Relaxed point defects in MnNi3Al4 (P4/mmm)

Each is one defect in a periodic cell, named by the atoms that it adds and removes. Nearby atoms may have rearranged, and its site needn't be the most stable one. Unless it was free, the lattice is the bulk crystal's, which may come from another functional.

One Mn vacancy (Al64Mn15Ni48, net moment 3.3 μB), relaxed in r2SCAN:
127
Lattice="5.6719 5.6719 0 11.3438 0 0 22.6876 0 -24.3567" pbc="T T T"
Al 24.085 1.398 -22.713
Al 32.634 1.398 -22.713
Al 26.962 4.274 -22.713
Al 29.757 4.274 -22.713
Al 26.941 1.418 -22.635
Al 29.778 1.418 -22.635
Al 32.613 4.254 -22.635
Al 35.45 4.254 -22.635
Ni 19.878 0 -21.222
Ni 22.688 0 -21.201
Ni 25.497 0 -21.222
Ni 28.359 0 -21.173
Ni 22.688 2.809 -21.222
Ni 25.524 2.836 -21.206
Ni 31.195 2.836 -21.206
Ni 28.359 2.862 -21.222
Al 21.267 1.421 -19.755
Al 24.108 1.421 -19.755
Al 26.938 1.422 -19.754
Al 29.781 1.422 -19.754
Al 24.109 4.25 -19.754
Al 32.609 4.25 -19.754
Al 26.939 4.251 -19.755
Al 29.78 4.251 -19.755
Ni 19.854 0 -18.3
Ni 22.688 0 -18.312
Ni 25.521 0 -18.3
Ni 28.359 0 -18.309
Ni 22.688 2.834 -18.3
Ni 25.524 2.836 -18.292
Ni 28.359 2.838 -18.3
Ni 31.195 2.836 -18.292
Al 18.433 1.417 -16.847
Al 21.271 1.417 -16.845
Al 24.104 1.417 -16.845
Al 26.942 1.417 -16.847
Al 21.27 4.255 -16.847
Al 24.105 4.255 -16.847
Al 26.943 4.255 -16.845
Al 29.776 4.255 -16.845
Ni 17.016 0 -15.397
Ni 19.852 0 -15.391
Ni 22.688 0 -15.393
Ni 25.523 0 -15.391
Ni 19.852 2.836 -15.395
Ni 22.688 2.836 -15.391
Ni 25.524 2.836 -15.395
Ni 28.359 2.836 -15.391
Al 15.598 1.418 -13.923
Al 18.433 1.418 -13.923
Al 21.27 1.418 -13.923
Al 24.106 1.418 -13.923
Al 18.434 4.254 -13.923
Al 21.27 4.254 -13.923
Al 24.105 4.254 -13.923
Al 26.941 4.254 -13.923
Mn 11.344 0 -12.178
Mn 14.18 0 -12.178
Mn 17.016 0 -12.178
Mn 19.852 0 -12.178
Mn 14.18 2.836 -12.178
Mn 17.016 2.836 -12.178
Mn 19.852 2.836 -12.178
Mn 22.688 2.836 -12.178
Al 12.762 1.418 -10.434
Al 15.598 1.418 -10.433
Al 18.433 1.418 -10.433
Al 21.27 1.418 -10.434
Al 15.598 4.254 -10.434
Al 18.434 4.254 -10.434
Al 21.27 4.254 -10.433
Al 24.105 4.254 -10.433
Ni 8.508 0 -8.965
Ni 11.344 0 -8.964
Ni 14.179 0 -8.965
Ni 17.016 0 -8.959
Ni 11.344 2.836 -8.965
Ni 14.18 2.836 -8.961
Ni 17.016 2.836 -8.965
Ni 19.852 2.836 -8.961
Al 9.927 1.417 -7.511
Al 12.761 1.417 -7.511
Al 15.599 1.417 -7.51
Al 18.433 1.417 -7.51
Al 12.761 4.255 -7.51
Al 15.599 4.255 -7.511
Al 18.433 4.255 -7.511
Al 21.27 4.255 -7.51
Ni 8.51 0 -6.057
Ni 14.177 0 -6.057
Ni 8.508 2.836 -6.064
Ni 11.344 2.834 -6.057
Ni 14.18 2.836 -6.064
Ni 17.016 2.838 -6.057
Ni 5.672 0 -6.047
Ni 11.344 0 -6.045
Al 7.094 1.422 -4.602
Al 9.923 1.421 -4.602
Al 12.764 1.421 -4.602
Al 15.594 1.422 -4.602
Al 9.922 4.25 -4.602
Al 12.766 4.25 -4.602
Al 15.595 4.251 -4.602
Al 18.436 4.251 -4.602
Ni 5.672 0 -3.184
Ni 11.344 0 -3.156
Ni 8.508 2.836 -3.15
Ni 14.18 2.836 -3.15
Ni 8.534 0 -3.135
Ni 14.153 0 -3.135
Ni 11.344 2.809 -3.135
Ni 17.016 2.862 -3.135
Al 4.254 1.418 -1.722
Al 7.09 1.418 -1.722
Al 9.926 4.254 -1.722
Al 12.762 4.254 -1.722
Al 9.946 1.398 -1.644
Al 12.742 1.398 -1.644
Al 7.07 4.274 -1.644
Al 15.618 4.274 -1.644
Mn 2.919 0 0
Mn 5.672 0 0
Mn 8.425 0 0
Mn 2.836 2.836 0
Mn 5.672 2.753 0
Mn 8.508 2.836 0
Mn 11.344 2.919 0
